Relaxed structures from a DFT study of a Si vacancy near the interface of pseudomorphic Si0.5Ge0.5 on Si(001)

They can include metastable forms and reference structures, such as a clean host or a free molecule. Learned potentials proposed many of the starting structures, and made any amorphous part.

A periodic cell (Ge60Si179, charge -2), relaxed in HSE06:
239
Lattice="12.174 0 0 0 12.174 0 0 0 33.1968" pbc="T T T"
Ge 7.923 0.602 0.679
Si 11.605 1.826 0.662
Si 3.056 3.027 0.722
Si 6.686 4.271 0.659
Ge 10.357 5.478 0.654
Ge 1.846 6.675 0.706
Si 5.476 7.974 0.678
Ge 9.13 9.171 0.69
Ge 0.643 10.319 0.688
Si 4.281 11.579 0.717
Ge 6.077 6.113 2.046
Ge 0.03 0.026 2.105
Si 3.656 1.21 2.107
Ge 7.252 2.456 2.103
Ge 11 3.632 2.093
Si 2.417 4.817 2.107
Ge 9.79 7.321 2.124
Si 1.233 8.5 2.118
Si 4.897 9.767 2.091
Si 8.482 10.966 2.121
Si 1.865 0.616 3.515
Si 5.443 1.792 3.518
Ge 9.126 3.046 3.523
Si 0.628 4.26 3.52
Ge 4.23 5.476 3.5
Ge 7.898 6.734 3.527
Si 11.64 7.881 3.518
Ge 3.058 9.152 3.51
Si 6.682 10.366 3.51
Ge 10.319 11.559 3.507
Ge 1.216 2.427 4.949
Si 0.018 6.064 4.892
Si 3.639 7.304 4.908
Si 7.275 8.565 4.901
Ge 10.986 9.699 4.911
Si 2.458 11.004 4.911
Si 6.07 12.17 4.904
Ge 9.715 1.211 4.997
Ge 4.852 3.616 4.951
Ge 8.486 4.874 4.973
Si 7.834 0.616 6.336
Ge 1.833 6.656 6.326
Ge 5.462 7.903 6.303
Ge 9.11 9.089 6.332
Ge 0.635 10.415 6.348
Si 4.254 11.595 6.287
Si 11.565 1.813 6.386
Si 3.025 3.052 6.379
Si 6.671 4.218 6.368
Ge 10.385 5.477 6.358
Si 7.243 2.41 7.73
Si 10.974 3.62 7.74
Ge 4.827 9.775 7.72
Ge 8.529 10.985 7.737
Si 12.162 0.034 7.8
Ge 3.636 1.207 7.763
Si 2.445 4.842 7.768
Ge 6.059 6.048 7.776
Si 9.7 7.275 7.774
Ge 1.179 8.514 7.761
Ge 9.109 3.009 9.097
Si 7.901 6.69 9.145
Si 1.794 0.611 9.185
Si 5.465 1.859 9.163
Ge 0.608 4.226 9.182
Si 4.217 5.44 9.181
Ge 11.498 7.889 9.214
Ge 3.007 9.147 9.209
Ge 6.678 10.366 9.172
Si 10.36 11.543 9.158
Ge 8.493 4.863 10.542
Ge 6.08 0.058 10.604
Ge 9.709 1.171 10.576
Si 1.23 2.399 10.603
Si 4.808 3.629 10.556
Si 0.002 6.053 10.601
Ge 3.617 7.256 10.624
Ge 7.284 8.491 10.592
Si 10.883 9.749 10.58
Si 2.364 10.992 10.573
Si 7.91 0.604 12.042
Ge 11.567 1.784 12.015
Si 3.021 3.037 11.976
Ge 6.643 4.209 11.977
Ge 10.342 5.459 11.999
Si 1.768 6.635 12.021
Si 5.457 7.88 12.002
Si 9.094 9.18 11.989
Ge 0.541 10.358 11.983
Ge 4.184 11.595 11.982
Si 3.608 1.254 13.38
Si 7.305 2.41 13.407
Si 2.397 4.827 13.388
Ge 6.027 6.063 13.435
Ge 9.667 7.332 13.391
Ge 1.141 8.482 13.413
Ge 4.855 9.723 13.385
Si 8.521 10.967 13.402
Ge 10.902 3.606 13.484
Si 12.095 12.132 13.453
Ge 1.786 0.606 14.773
Ge 5.45 1.823 14.794
Si 0.603 4.251 14.795
Si 4.176 5.439 14.812
Si 7.885 6.646 14.803
Ge 3.014 9.075 14.832
Ge 6.702 10.367 14.829
Si 10.29 11.53 14.849
Si 9.042 2.981 14.877
Ge 11.446 7.977 14.91
Si 6.041 0.017 16.236
Ge 1.162 2.438 16.24
Si 4.836 3.664 16.196
Si 8.493 4.849 16.182
Ge 12.161 6.06 16.216
Si 3.634 7.239 16.213
Ge 7.319 8.461 16.226
Ge 2.37 10.944 16.247
Ge 9.575 1.106 16.331
Si 10.763 9.785 16.361
Si 6.672 4.274 17.55
Si 11.486 1.776 17.627
Si 3.05 3.037 17.592
Si 10.308 5.439 17.574
Si 1.832 6.699 17.596
Si 5.432 7.912 17.564
Si 0.498 10.348 17.617
Si 4.25 11.541 17.583
Si 7.731 0.389 17.824
Si 8.923 9.229 17.833
Si 3.631 1.198 18.941
Si 7.256 2.431 18.902
Si 10.923 3.633 18.947
Si 2.451 4.872 18.942
Si 6.114 6.11 18.919
Si 9.766 7.304 18.902
Si 1.285 8.557 18.936
Si 5.168 9.83 18.911
Si 11.995 12.117 19.012
Si 7.599 10.641 19.612
Si 3.215 9.204 20.205
Si 1.76 0.585 20.269
Si 5.47 1.835 20.304
Si 9.097 3.014 20.289
Si 0.608 4.259 20.277
Si 4.293 5.499 20.28
Si 7.961 6.711 20.285
Si 11.606 7.931 20.274
Si 10.045 11.464 20.299
Si 7.461 8.73 21.395
Si 6.313 12.098 21.398
Si 9.761 1.199 21.647
Si 1.238 2.437 21.63
Si 4.89 3.676 21.639
Si 8.545 4.87 21.626
Si 0.04 6.105 21.628
Si 3.726 7.368 21.595
Si 10.997 9.769 21.634
Si 2.518 10.97 21.602
Si 5.626 8.027 22.836
Si 4.433 11.58 22.84
Si 7.921 0.637 22.972
Si 11.59 1.838 22.983
Si 3.072 3.057 22.98
Si 6.726 4.282 22.99
Si 10.381 5.487 22.981
Si 1.891 6.728 22.958
Si 9.178 9.123 22.966
Si 0.68 10.359 22.956
Si 0.051 0.006 24.323
Si 3.744 1.2 24.264
Si 7.335 2.452 24.345
Si 10.995 3.667 24.342
Si 2.477 4.897 24.326
Si 6.147 6.174 24.265
Si 9.776 7.314 24.341
Si 1.263 8.538 24.328
Si 4.94 9.771 24.267
Si 8.562 10.97 24.309
Si 1.901 0.617 25.647
Si 4.323 5.527 25.649
Si 5.51 1.843 25.687
Si 9.166 3.057 25.698
Si 0.65 4.288 25.691
Si 7.948 6.71 25.69
Si 11.608 7.927 25.691
Si 3.111 9.154 25.65
Si 6.739 10.363 25.672
Si 10.385 11.574 25.678
Si 6.122 0.01 27.04
Si 9.779 1.224 27.049
Si 1.274 2.445 27.023
Si 4.908 3.686 27.026
Si 3.692 7.329 27.029
Si 7.336 8.538 27.045
Si 10.99 9.753 27.049
Si 2.484 10.97 27.023
Si 8.55 4.881 27.056
Si 0.036 6.107 27.06
Si 7.943 0.618 28.406
Si 11.617 1.837 28.395
Si 3.085 3.072 28.396
Si 6.724 4.267 28.413
Si 10.377 5.493 28.415
Si 1.868 6.72 28.406
Si 5.509 7.921 28.403
Si 9.158 9.144 28.412
Si 0.654 10.367 28.392
Si 4.295 11.578 28.402
Si 0.046 0.014 29.764
Si 3.681 1.236 29.759
Si 7.324 2.435 29.777
Si 10.992 3.657 29.766
Si 2.468 4.889 29.768
Si 6.104 6.092 29.771
Si 9.755 7.314 29.775
Si 1.249 8.546 29.766
Si 4.894 9.745 29.76
Si 8.545 10.97 29.776
Si 1.866 0.62 31.141
Si 5.489 1.835 31.143
Si 9.158 3.043 31.127
Si 0.645 4.266 31.129
Si 4.284 5.489 31.149
Si 7.92 6.704 31.136
Si 11.587 7.931 31.119
Si 3.074 9.145 31.134
Si 6.707 10.357 31.129
Si 10.385 11.584 31.119
Si 9.786 1.227 32.496
Si 1.255 2.443 32.51
Si 4.861 3.652 32.52
Si 8.502 4.858 32.481
Si 0.023 6.099 32.463
Si 3.685 7.326 32.503
Si 7.292 8.529 32.494
Si 10.974 9.755 32.475
Si 2.493 10.969 32.507
Si 6.07 12.17 32.495

A periodic cell (Ge60Si179, charge -2), relaxed in HSE06:
239
Lattice="12.174 0 0 0 12.174 0 0 0 33.1968" pbc="T T T"
Ge 7.898 0.593 0.682
Si 11.581 1.815 0.665
Si 3.033 3.017 0.721
Si 6.659 4.265 0.659
Ge 10.333 5.468 0.657
Ge 1.822 6.664 0.704
Si 5.452 7.965 0.676
Ge 9.104 9.16 0.694
Ge 0.615 10.304 0.689
Si 4.256 11.569 0.716
Ge 6.07 6.112 2.046
Ge 0.023 0.019 2.106
Si 3.651 1.206 2.106
Ge 7.246 2.454 2.103
Ge 10.995 3.627 2.095
Si 2.411 4.812 2.107
Ge 9.785 7.317 2.126
Si 1.225 8.493 2.119
Si 4.891 9.764 2.091
Si 8.476 10.962 2.124
Si 1.865 0.615 3.514
Si 5.444 1.789 3.518
Ge 9.126 3.044 3.524
Si 0.627 4.258 3.521
Ge 4.229 5.473 3.5
Ge 7.898 6.732 3.528
Si 11.639 7.88 3.521
Ge 3.057 9.15 3.508
Si 6.681 10.364 3.511
Ge 10.318 11.559 3.511
Si 6.09 0.001 4.906
Ge 1.233 2.43 4.95
Si 0.033 6.067 4.893
Si 3.655 7.308 4.905
Si 7.294 8.569 4.902
Ge 11.005 9.706 4.914
Si 2.477 11.01 4.908
Ge 9.732 1.217 5.002
Ge 4.872 3.619 4.95
Ge 8.505 4.878 4.973
Si 7.859 0.62 6.342
Ge 1.855 6.664 6.322
Ge 5.484 7.907 6.299
Ge 9.134 9.096 6.335
Ge 0.66 10.43 6.347
Si 4.278 11.602 6.285
Si 11.589 1.822 6.391
Si 3.049 3.059 6.377
Si 6.699 4.218 6.369
Ge 10.407 5.483 6.361
Si 7.285 2.418 7.739
Si 11.013 3.634 7.746
Ge 4.873 9.786 7.714
Ge 8.575 10.997 7.745
Si 0.033 0.052 7.808
Ge 3.679 1.221 7.761
Si 2.484 4.855 7.762
Ge 6.101 6.056 7.768
Si 9.741 7.288 7.776
Ge 1.223 8.533 7.752
Ge 9.158 3.015 9.108
Si 7.944 6.702 9.14
Si 1.846 0.635 9.191
Si 5.507 1.871 9.169
Ge 0.655 4.249 9.182
Si 4.266 5.448 9.171
Ge 11.551 7.914 9.207
Ge 3.058 9.161 9.199
Ge 6.723 10.377 9.173
Si 10.413 11.556 9.169
Ge 8.543 4.881 10.538
Ge 6.14 0.073 10.606
Ge 9.787 1.187 10.596
Si 1.304 2.436 10.61
Si 4.858 3.647 10.56
Si 0.076 6.092 10.593
Ge 3.694 7.273 10.606
Ge 7.345 8.506 10.591
Si 10.954 9.766 10.59
Si 2.435 11.011 10.562
Si 7.976 0.624 12.043
Ge 11.665 1.805 12.029
Si 3.086 3.078 12.007
Ge 6.693 4.231 11.977
Ge 10.407 5.505 11.964
Si 1.864 6.654 12.01
Si 5.522 7.899 12.001
Si 9.159 9.197 11.989
Ge 0.633 10.37 11.981
Ge 4.247 11.611 11.985
Si 3.676 1.272 13.383
Si 7.367 2.435 13.399
Ge 11.001 3.675 13.438
Si 2.495 4.89 13.43
Ge 6.089 6.087 13.441
Ge 9.734 7.352 13.392
Ge 1.287 8.501 13.404
Ge 4.933 9.741 13.387
Si 8.599 10.988 13.4
Si 0.068 12.149 13.461
Ge 5.509 1.846 14.791
Si 9.137 3.075 14.797
Si 0.681 4.297 14.795
Si 7.942 6.671 14.808
Ge 11.586 7.958 14.835
Ge 6.777 10.391 14.829
Si 10.411 11.56 14.793
Ge 1.929 0.583 14.851
Si 4.269 5.528 14.888
Ge 3.136 9.095 14.886
Si 6.092 0.035 16.232
Ge 9.753 1.227 16.177
Ge 1.251 2.475 16.217
Si 4.893 3.686 16.193
Si 8.549 4.872 16.185
Ge 0.077 6.096 16.241
Ge 7.355 8.477 16.232
Si 11.017 9.796 16.231
Si 3.811 7.348 16.36
Ge 2.631 10.946 16.385
Si 6.716 4.265 17.55
Si 7.918 0.583 17.566
Si 11.575 1.831 17.59
Si 3.099 3.074 17.588
Si 10.356 5.478 17.579
Si 1.926 6.752 17.631
Si 9.194 9.173 17.577
Si 0.662 10.358 17.619
Si 5.596 8.108 17.822
Si 4.537 11.493 17.843
Si 3.654 1.223 18.919
Si 7.276 2.416 18.907
Si 10.942 3.649 18.938
Si 6.129 6.093 18.91
Si 9.787 7.328 18.927
Si 8.221 10.85 18.915
Si 12.098 12.152 18.945
Si 2.47 4.887 18.953
Si 1.394 8.592 19.004
Si 5.797 10.062 19.627
Si 10.167 11.503 20.211
Si 1.795 0.587 20.271
Si 5.446 1.827 20.302
Si 9.098 3.025 20.272
Si 0.61 4.262 20.277
Si 4.294 5.508 20.298
Si 7.93 6.702 20.287
Si 11.643 7.934 20.273
Si 3.344 9.248 20.298
Si 7.076 8.599 21.4
Si 5.946 11.976 21.401
Si 9.662 1.163 21.602
Si 1.184 2.416 21.623
Si 4.852 3.662 21.641
Si 8.504 4.857 21.626
Si 12.159 6.084 21.635
Si 3.628 7.331 21.642
Si 10.875 9.73 21.597
Si 2.395 10.933 21.642
Si 7.769 0.503 22.848
Si 8.96 9.123 22.839
Si 11.504 1.799 22.956
Si 3.012 3.037 22.983
Si 6.676 4.251 22.993
Si 10.319 5.469 22.979
Si 1.805 6.689 22.984
Si 5.47 7.885 22.973
Si 0.534 10.343 22.959
Si 4.22 11.58 22.965
Si 3.62 1.211 24.341
Si 7.251 2.358 24.269
Si 10.918 3.63 24.326
Si 2.4 4.86 24.342
Si 9.649 7.327 24.265
Si 1.165 8.522 24.323
Si 4.832 9.73 24.306
Si 8.455 10.929 24.273
Si 12.126 12.164 24.331
Si 6.061 6.074 24.35
Si 1.785 0.604 25.687
Si 5.448 1.816 25.688
Si 9.075 2.997 25.654
Si 0.569 4.246 25.691
Si 4.23 5.463 25.699
Si 7.886 6.682 25.693
Si 11.49 7.914 25.652
Si 3.007 9.127 25.672
Si 6.653 10.332 25.674
Si 10.281 11.547 25.659
Si 9.699 1.196 27.04
Si 8.49 4.835 27.03
Si 12.12 6.089 27.028
Si 3.612 7.3 27.04
Si 7.271 8.513 27.045
Si 10.909 9.733 27.035
Si 2.403 10.95 27.04
Si 6.057 12.158 27.043
Si 1.185 2.427 27.055
Si 4.846 3.639 27.056
Si 7.877 0.596 28.41
Si 11.532 1.811 28.406
Si 3.018 3.034 28.413
Si 6.672 4.247 28.415
Si 10.312 5.455 28.401
Si 1.783 6.694 28.396
Si 5.443 7.899 28.401
Si 9.093 9.123 28.412
Si 0.574 10.343 28.394
Si 4.23 11.557 28.404
Si 3.629 1.208 29.774
Si 7.278 2.42 29.781
Si 10.936 3.638 29.773
Si 2.412 4.871 29.764
Si 6.057 6.076 29.769
Si 9.703 7.288 29.764
Si 1.189 8.525 29.763
Si 4.844 9.728 29.76
Si 8.496 10.953 29.778
Si 12.161 12.166 29.769
Si 1.816 0.596 31.146
Si 5.446 1.821 31.146
Si 9.112 3.029 31.136
Si 0.6 4.244 31.13
Si 4.236 5.475 31.142
Si 7.877 6.689 31.135
Si 11.536 7.907 31.116
Si 3.025 9.126 31.129
Si 6.662 10.342 31.13
Si 10.336 11.565 31.127
Si 9.757 1.216 32.501
Si 1.225 2.428 32.512
Si 4.83 3.645 32.518
Si 8.471 4.85 32.485
Si 12.167 6.084 32.463
Si 3.655 7.316 32.5
Si 7.264 8.519 32.494
Si 10.941 9.738 32.476
Si 2.46 10.951 32.509
Si 6.042 12.16 32.497

A periodic cell (Ge60Si179), relaxed in HSE06:
239
Lattice="12.174 0 0 0 12.174 0 0 0 33.1968" pbc="T T T"
Ge 7.909 0.598 0.682
Si 11.591 1.82 0.662
Si 3.041 3.023 0.722
Si 6.671 4.268 0.663
Ge 10.346 5.473 0.656
Ge 1.833 6.671 0.704
Si 5.463 7.97 0.679
Ge 9.117 9.165 0.692
Ge 0.628 10.312 0.683
Si 4.266 11.575 0.717
Ge 6.072 6.113 2.048
Ge 0.024 0.021 2.103
Si 3.65 1.209 2.107
Ge 7.247 2.455 2.105
Ge 10.997 3.629 2.094
Si 2.411 4.816 2.107
Ge 9.789 7.319 2.126
Si 1.229 8.499 2.117
Si 4.892 9.767 2.091
Si 8.478 10.964 2.123
Si 1.862 0.615 3.515
Si 5.44 1.791 3.518
Ge 9.126 3.044 3.523
Si 0.626 4.259 3.521
Ge 4.227 5.476 3.5
Ge 7.899 6.732 3.527
Si 11.64 7.882 3.519
Ge 3.056 9.152 3.509
Si 6.68 10.366 3.511
Ge 10.317 11.558 3.509
Si 6.078 0 4.904
Si 0.025 6.066 4.893
Si 3.644 7.306 4.906
Si 7.284 8.567 4.901
Ge 10.995 9.703 4.913
Si 2.465 11.007 4.912
Ge 9.724 1.214 4.999
Ge 1.222 2.429 4.95
Ge 4.859 3.619 4.95
Ge 8.496 4.875 4.972
Si 7.846 0.618 6.337
Ge 1.843 6.661 6.326
Ge 5.472 7.905 6.298
Ge 9.122 9.089 6.333
Si 4.264 11.601 6.286
Si 11.576 1.816 6.39
Si 3.033 3.058 6.379
Si 6.684 4.219 6.364
Ge 10.397 5.477 6.36
Ge 0.645 10.423 6.352
Si 7.261 2.415 7.73
Si 10.994 3.626 7.746
Ge 4.848 9.781 7.712
Ge 8.552 10.99 7.735
Si 0.011 0.045 7.809
Ge 3.656 1.218 7.763
Si 2.462 4.851 7.769
Ge 6.079 6.051 7.767
Si 9.719 7.277 7.776
Ge 1.198 8.521 7.76
Ge 9.128 3.013 9.099
Si 7.92 6.691 9.142
Si 1.822 0.63 9.192
Si 5.486 1.869 9.165
Ge 0.63 4.238 9.19
Si 4.245 5.443 9.175
Ge 11.522 7.894 9.214
Ge 3.032 9.158 9.201
Ge 6.7 10.371 9.164
Si 10.383 11.546 9.162
Ge 8.51 4.868 10.542
Ge 6.111 0.065 10.595
Ge 9.74 1.179 10.577
Si 1.278 2.425 10.619
Si 4.838 3.642 10.563
Si 0.026 6.066 10.61
Ge 3.659 7.267 10.606
Ge 7.313 8.498 10.582
Si 10.914 9.752 10.583
Si 2.401 11.005 10.566
Si 7.936 0.615 12.037
Ge 11.606 1.801 12.004
Si 3.072 3.063 12.009
Ge 6.667 4.219 11.992
Ge 10.352 5.475 11.998
Si 1.824 6.638 12.002
Si 5.494 7.887 11.994
Si 9.12 9.184 11.986
Ge 0.585 10.366 11.972
Ge 4.22 11.609 11.978
Si 3.662 1.259 13.394
Si 7.333 2.412 13.414
Si 2.461 4.874 13.418
Ge 6.06 6.085 13.446
Ge 9.679 7.344 13.403
Ge 1.222 8.485 13.381
Ge 4.897 9.732 13.37
Si 8.553 10.977 13.39
Si 12.154 12.15 13.431
Ge 10.936 3.623 13.468
Ge 1.836 0.615 14.777
Ge 5.495 1.827 14.832
Si 0.641 4.273 14.768
Si 7.896 6.666 14.842
Ge 11.535 7.948 14.838
Ge 3.08 9.08 14.833
Ge 6.736 10.378 14.82
Si 10.342 11.55 14.8
Si 9.076 3.002 14.862
Si 4.237 5.512 14.876
Ge 1.194 2.467 16.203
Si 4.865 3.687 16.204
Si 8.517 4.849 16.193
Ge 0.042 6.067 16.201
Si 10.937 9.788 16.227
Ge 2.449 10.945 16.238
Ge 9.655 1.124 16.289
Si 3.724 7.339 16.321
Ge 7.318 8.503 16.265
Si 6.083 12.164 16.271
Si 11.537 1.805 17.598
Si 3.045 3.096 17.568
Si 6.693 4.266 17.564
Si 10.36 5.415 17.551
Si 1.868 6.724 17.605
Si 9.174 9.107 17.634
Si 0.58 10.355 17.585
Si 4.272 11.602 17.64
Si 7.827 0.412 17.785
Si 5.515 8.071 17.777
Si 3.601 1.275 18.915
Si 7.268 2.405 18.938
Si 10.944 3.626 18.944
Si 2.447 4.893 18.949
Si 6.118 6.111 18.949
Si 9.816 7.245 18.898
Si 1.238 8.549 18.93
Si 12.141 12.16 18.939
Si 4.972 10.026 19.241
Si 8.41 10.642 19.255
Si 1.794 0.614 20.288
Si 5.424 1.821 20.278
Si 9.105 3.03 20.282
Si 0.607 4.261 20.282
Si 4.282 5.493 20.291
Si 7.979 6.713 20.258
Si 11.603 7.905 20.292
Si 3.045 9.193 20.309
Si 10.331 11.516 20.314
Si 7.491 8.768 21.311
Si 5.913 11.948 21.339
Si 9.694 1.184 21.627
Si 1.188 2.435 21.641
Si 4.856 3.656 21.648
Si 8.537 4.876 21.635
Si 0.033 6.088 21.645
Si 3.691 7.349 21.62
Si 11.009 9.729 21.665
Si 2.384 10.975 21.672
Si 7.788 0.471 22.809
Si 5.607 8.067 22.79
Si 9.151 9.131 22.947
Si 11.527 1.814 22.988
Si 3.022 3.054 22.991
Si 6.699 4.268 22.972
Si 10.367 5.473 22.988
Si 1.866 6.715 22.989
Si 0.608 10.352 23.039
Si 4.241 11.577 22.953
Si 7.266 2.357 24.241
Si 6.128 6.181 24.234
Si 3.649 1.229 24.327
Si 10.952 3.643 24.346
Si 2.44 4.886 24.346
Si 9.739 7.302 24.323
Si 4.892 9.752 24.287
Si 8.501 10.95 24.293
Si 12.153 0.009 24.362
Si 1.233 8.52 24.361
Si 9.096 2.997 25.644
Si 4.3 5.53 25.637
Si 1.826 0.614 25.692
Si 5.479 1.826 25.675
Si 0.608 4.268 25.7
Si 7.914 6.702 25.677
Si 11.561 7.919 25.694
Si 3.077 9.131 25.678
Si 6.695 10.348 25.677
Si 10.313 11.57 25.686
Si 6.087 0.001 27.041
Si 4.893 3.683 27.01
Si 8.502 4.843 27.014
Si 3.663 7.309 27.044
Si 7.303 8.524 27.045
Si 10.942 9.746 27.048
Si 2.449 10.959 27.038
Si 9.726 1.217 27.054
Si 1.226 2.444 27.054
Si 12.164 6.092 27.057
Si 7.902 0.608 28.416
Si 11.567 1.829 28.406
Si 3.064 3.068 28.389
Si 6.697 4.258 28.409
Si 10.329 5.462 28.394
Si 1.829 6.704 28.405
Si 5.481 7.91 28.41
Si 9.121 9.131 28.416
Si 0.613 10.355 28.393
Si 4.264 11.572 28.407
Si 0.015 0.005 29.766
Si 3.659 1.234 29.759
Si 7.296 2.431 29.781
Si 10.956 3.65 29.771
Si 2.444 4.88 29.768
Si 6.083 6.082 29.772
Si 9.722 7.292 29.764
Si 1.218 8.535 29.764
Si 4.87 9.739 29.762
Si 8.517 10.961 29.78
Si 1.842 0.616 31.137
Si 5.465 1.832 31.148
Si 9.13 3.037 31.135
Si 0.621 4.256 31.126
Si 4.261 5.483 31.148
Si 7.898 6.694 31.139
Si 11.558 7.913 31.111
Si 3.049 9.137 31.131
Si 6.683 10.35 31.134
Si 10.359 11.573 31.123
Si 9.769 1.22 32.499
Si 1.237 2.438 32.51
Si 4.844 3.651 32.523
Si 8.485 4.853 32.488
Si 0.008 6.091 32.462
Si 3.669 7.323 32.502
Si 7.278 8.524 32.496
Si 10.955 9.742 32.472
Si 2.476 10.965 32.504
Si 6.055 12.167 32.498
